Relaxed structures: Pm-3m FeCo(110) on Fd-3m Mg2GeO4(110)

4 cells of FeCo(110) on 1 of Mg2GeO4(110), with [001] along [1-10]; the film is strained by +2.8% and +2.8% in the plane and −3.1% along its normal. The learned potential PET-MAD placed the film on the substrate, for up to three pairs of terminations. DFT then relaxed up to 6 Å on each side of the interface, with the rest of the substrate held and the rest of the film rigid, and the same atoms of each slab alone.

The interface (24 Co, 24 Fe, 14 Ge, 28 Mg and 56 O atoms), relaxed in r2SCAN+rVV10:
146
Lattice="5.813 0 0 0 8.2208 0 0 0 44.8" pbc="T T F"
O 2.907 1.043 6.548
O 2.904 5.51 6.636
Mg 2.905 7.395 6.575
Ge 2.905 2.056 7.93
Mg 4.221 5.012 7.949
O 1.477 3.071 8.033
O 4.332 3.071 8.035
Mg 1.589 5.014 7.95
O 1.411 7.191 7.952
O 4.403 7.188 7.95
Ge 0 8.011 8.42
Mg 5.812 3.098 9.328
O 5.811 5.191 9.355
O 2.906 0.982 9.463
O -0.001 1.071 9.538
O 2.906 5.163 9.508
Mg 2.905 7.173 9.46
Mg 1.488 1.073 10.929
Mg 4.324 1.074 10.929
O 1.438 3.105 10.923
O 4.374 3.105 10.923
Ge 2.906 4.101 10.914
Ge 5.811 6.112 10.897
O 1.418 7.195 10.872
O 4.393 7.195 10.873
O 0 1.03 12.365
O 2.907 1.026 12.365
Mg 0 3.083 12.368
O 0 5.136 12.371
O 2.907 5.14 12.371
Mg 2.907 7.193 12.368
Ge 0 0 13.821
Ge 2.907 2.055 13.821
O 1.45 3.085 13.821
O 4.362 3.085 13.821
Mg 1.453 5.138 13.821
Mg 4.36 5.138 13.821
O 1.456 7.191 13.821
O 4.357 7.191 13.821
O 0 1.03 15.277
O 2.907 1.026 15.277
Mg 0 3.083 15.274
O 0 5.136 15.272
O 2.907 5.14 15.272
Mg 2.907 7.193 15.274
Mg 1.453 1.028 16.728
Mg 4.36 1.028 16.728
O 1.45 3.081 16.728
O 4.362 3.081 16.728
Ge 2.907 4.11 16.728
Ge 0 6.166 16.728
O 1.456 7.195 16.728
O 4.357 7.195 16.728
O 0 1.03 18.178
O 2.907 1.026 18.178
Mg 0 3.083 18.181
O 0 5.136 18.184
O 2.907 5.14 18.184
Mg 2.907 7.193 18.181
Ge 0 0 19.634
Ge 2.907 2.055 19.634
O 1.45 3.085 19.634
O 4.362 3.085 19.634
Mg 1.453 5.138 19.634
Mg 4.36 5.138 19.634
O 1.456 7.191 19.634
O 4.357 7.191 19.634
O 0 1.03 21.09
O 2.907 1.026 21.09
Mg 0 3.083 21.087
O 0 5.136 21.085
O 2.907 5.14 21.085
Mg 2.907 7.193 21.087
Ge 2.907 4.077 22.496
Ge 0 6.161 22.547
O 1.448 7.19 22.527
O 4.366 7.19 22.528
Mg 1.436 1.025 22.566
Mg 4.377 1.025 22.566
O 1.446 3.075 22.562
O 4.368 3.075 22.562
O 2.907 5.143 23.914
Mg 2.907 7.191 23.939
O 2.907 1.038 24.004
O 0 5.119 24.005
O 0 1.016 24.057
Mg 0 3.028 24.126
Mg 1.514 5.117 25.329
Mg 4.299 5.117 25.33
Ge 2.907 2.188 25.369
O 1.412 7.147 25.407
O 4.402 7.147 25.408
O 1.462 3.152 25.509
O 4.351 3.151 25.51
Ge 0 0.074 25.642
Mg 2.906 7.397 26.627
O 2.904 1.145 26.813
O 2.906 5.385 26.76
Fe 0.007 0.777 28.324
Fe 2.914 5.002 28.51
Fe 2.913 0.891 28.65
Co 1.437 2.984 28.666
Co 4.39 2.985 28.665
Fe 0.006 4.957 28.799
Co 1.411 7.04 28.843
Co 4.416 7.04 28.842
Co 1.451 0.866 30.596
Co 4.375 0.866 30.595
Fe 0.007 2.883 30.562
Fe 2.913 2.929 30.557
Co 1.479 4.956 30.647
Co 4.348 4.956 30.647
Fe 2.914 7.015 30.639
Fe 0.006 7.045 30.677
Fe 0.007 0.865 32.572
Fe 2.913 0.867 32.554
Co 1.459 2.912 32.577
Co 4.367 2.912 32.577
Fe 0.007 4.96 32.579
Fe 2.913 4.962 32.591
Co 1.464 7.026 32.613
Co 4.363 7.026 32.613
Co 1.46 0.858 34.544
Co 4.367 0.858 34.544
Fe 0.007 2.913 34.544
Fe 2.913 2.913 34.544
Co 1.46 4.968 34.544
Co 4.367 4.968 34.544
Fe 0.007 7.024 34.544
Fe 2.913 7.024 34.544
Fe 0.007 0.858 36.482
Fe 2.913 0.858 36.482
Co 1.46 2.913 36.482
Co 4.367 2.913 36.482
Fe 0.007 4.968 36.482
Fe 2.913 4.968 36.482
Co 1.46 7.024 36.482
Co 4.367 7.024 36.482
Co 1.46 0.858 38.421
Co 4.367 0.858 38.421
Fe 0.007 2.913 38.421
Fe 2.913 2.913 38.421
Co 1.46 4.968 38.421
Co 4.367 4.968 38.421
Fe 0.007 7.024 38.421
Fe 2.913 7.024 38.421

The strained slab of Pm-3m FeCo(110) alone (24 Co and 24 Fe atoms), relaxed in r2SCAN+rVV10:
48
Lattice="5.813 0 0 0 8.2208 0 0 0 23.04" pbc="T T F"
Fe 0.002 1.129 6.617
Fe 2.909 1.129 6.617
Fe 0.002 5.239 6.617
Fe 2.909 5.239 6.617
Co 1.455 3.183 6.659
Co 4.362 3.183 6.659
Co 1.455 7.294 6.659
Co 4.362 7.294 6.659
Fe 0.002 3.178 8.537
Fe 2.909 3.178 8.537
Fe 0.002 7.289 8.537
Fe 2.909 7.289 8.537
Co 1.455 1.123 8.564
Co 4.362 1.123 8.564
Co 1.455 5.233 8.564
Co 4.362 5.233 8.564
Fe 0.002 1.131 10.528
Fe 2.909 1.131 10.528
Co 1.455 3.186 10.527
Co 4.362 3.186 10.527
Fe 0.002 5.241 10.528
Fe 2.909 5.241 10.528
Co 1.455 7.297 10.527
Co 4.362 7.297 10.527
Co 1.455 1.127 12.489
Co 4.362 1.127 12.489
Fe 0.002 3.182 12.489
Fe 2.909 3.182 12.489
Co 1.455 5.238 12.489
Co 4.362 5.238 12.489
Fe 0.002 7.293 12.489
Fe 2.909 7.293 12.489
Fe 0.002 1.127 14.428
Fe 2.909 1.127 14.428
Co 1.455 3.182 14.428
Co 4.362 3.182 14.428
Fe 0.002 5.238 14.428
Fe 2.909 5.238 14.428
Co 1.455 7.293 14.428
Co 4.362 7.293 14.428
Co 1.455 1.127 16.366
Co 4.362 1.127 16.366
Fe 0.002 3.182 16.366
Fe 2.909 3.182 16.366
Co 1.455 5.238 16.366
Co 4.362 5.238 16.366
Fe 0.002 7.293 16.366
Fe 2.909 7.293 16.366

The interface (24 Co, 24 Fe, 14 Ge, 28 Mg and 56 O atoms), relaxed in r2SCAN+rVV10:
146
Lattice="5.813 0 0 0 8.2208 0 0 0 46.08" pbc="T T F"
O 5.525 0.49 7.041
Mg 3.732 8.115 7.113
O 2.497 1.212 7.373
O 1.515 7.002 8.64
O 4.389 6.987 8.623
Ge 0.138 8.104 8.575
Ge 2.799 2.208 8.714
O 4.234 3.234 8.71
O 1.434 3.309 8.765
Mg 1.44 5.15 9.109
Mg 4.329 5.1 9.051
O 0.042 0.932 10.048
Mg 5.754 2.958 9.997
Mg 2.935 7.283 10.088
O 2.915 1.078 10.167
O 5.776 5.124 10.31
O 2.908 5.2 10.34
Mg 1.46 1.031 11.607
Mg 4.362 1.029 11.612
O 1.438 3.066 11.64
O 4.372 3.061 11.633
O 1.457 7.21 11.633
O 4.354 7.224 11.636
Ge 2.903 4.057 11.701
Ge 5.807 6.214 11.704
O 0 1.03 13.098
O 2.907 1.026 13.098
Mg 0 3.083 13.101
O 0 5.136 13.104
O 2.907 5.14 13.104
Mg 2.907 7.193 13.101
Ge 0 0 14.554
Ge 2.907 2.055 14.554
O 1.45 3.085 14.554
O 4.362 3.085 14.554
Mg 1.453 5.138 14.554
Mg 4.36 5.138 14.554
O 1.456 7.191 14.554
O 4.357 7.191 14.554
O 0 1.03 16.01
O 2.907 1.026 16.01
Mg 0 3.083 16.008
O 0 5.136 16.005
O 2.907 5.14 16.005
Mg 2.907 7.193 16.008
Mg 1.453 1.028 17.461
Mg 4.36 1.028 17.461
O 1.45 3.081 17.461
O 4.362 3.081 17.461
Ge 2.907 4.11 17.461
Ge 0 6.166 17.461
O 1.456 7.195 17.461
O 4.357 7.195 17.461
O 0 1.03 18.911
O 2.907 1.026 18.911
Mg 0 3.083 18.914
O 0 5.136 18.917
O 2.907 5.14 18.917
Mg 2.907 7.193 18.914
Ge 0 0 20.367
Ge 2.907 2.055 20.367
O 1.45 3.085 20.367
O 4.362 3.085 20.367
Mg 1.453 5.138 20.367
Mg 4.36 5.138 20.367
O 1.456 7.191 20.367
O 4.357 7.191 20.367
O 0 1.03 21.823
O 2.907 1.026 21.823
Mg 0 3.083 21.821
O 0 5.136 21.818
O 2.907 5.14 21.818
Mg 2.907 7.193 21.821
Mg 1.45 1.033 23.282
Mg 4.362 1.033 23.282
O 1.446 3.085 23.282
O 4.366 3.085 23.282
Ge 2.906 4.099 23.266
Ge 0 6.161 23.269
O 1.445 7.194 23.259
O 4.367 7.194 23.26
O 2.906 1.024 24.705
O 2.906 5.149 24.716
O 5.812 5.155 24.743
Mg 2.906 7.177 24.674
O 5.811 1.003 24.797
Mg 5.812 3.056 24.833
Ge 2.906 2.207 26.067
O 4.343 3.176 26.15
Mg 1.453 5.104 26.145
Mg 4.357 5.105 26.147
O 1.461 7.12 26.138
O 4.347 7.122 26.145
O 1.469 3.175 26.151
Ge 5.811 8.145 26.212
O 2.912 1.219 27.493
Mg 2.897 7.547 27.451
O 0.011 0.462 27.887
Fe 2.88 1.7 29.329
Fe 5.783 1.738 29.328
Co 1.433 3.746 29.431
Co 4.321 3.746 29.432
Fe 2.876 5.749 29.412
Fe 5.78 5.711 29.358
Co 1.331 7.742 29.527
Co 4.419 7.743 29.541
Co 1.42 1.658 31.335
Co 4.332 1.659 31.336
Fe 2.876 3.693 31.335
Fe 5.783 3.698 31.328
Fe 2.873 7.823 31.327
Co 1.419 5.748 31.371
Co 4.332 5.747 31.373
Fe 5.785 7.809 31.411
Fe 2.876 1.648 33.311
Fe 5.783 1.649 33.313
Co 1.422 3.701 33.323
Co 4.33 3.701 33.323
Fe 5.782 5.749 33.329
Fe 2.876 5.755 33.319
Co 1.43 7.814 33.34
Co 4.322 7.814 33.339
Co 1.423 1.645 35.284
Co 4.329 1.645 35.284
Fe 2.876 3.7 35.284
Fe 5.782 3.7 35.284
Co 1.423 5.755 35.284
Co 4.329 5.755 35.284
Fe 2.876 7.81 35.284
Fe 5.782 7.81 35.284
Fe 2.876 1.645 37.222
Fe 5.782 1.645 37.222
Co 1.423 3.7 37.222
Co 4.329 3.7 37.222
Fe 2.876 5.755 37.222
Fe 5.782 5.755 37.222
Co 1.423 7.81 37.222
Co 4.329 7.81 37.222
Co 1.423 1.645 39.161
Co 4.329 1.645 39.161
Fe 2.876 3.7 39.161
Fe 5.782 3.7 39.161
Co 1.423 5.755 39.161
Co 4.329 5.755 39.161
Fe 2.876 7.81 39.161
Fe 5.782 7.81 39.161
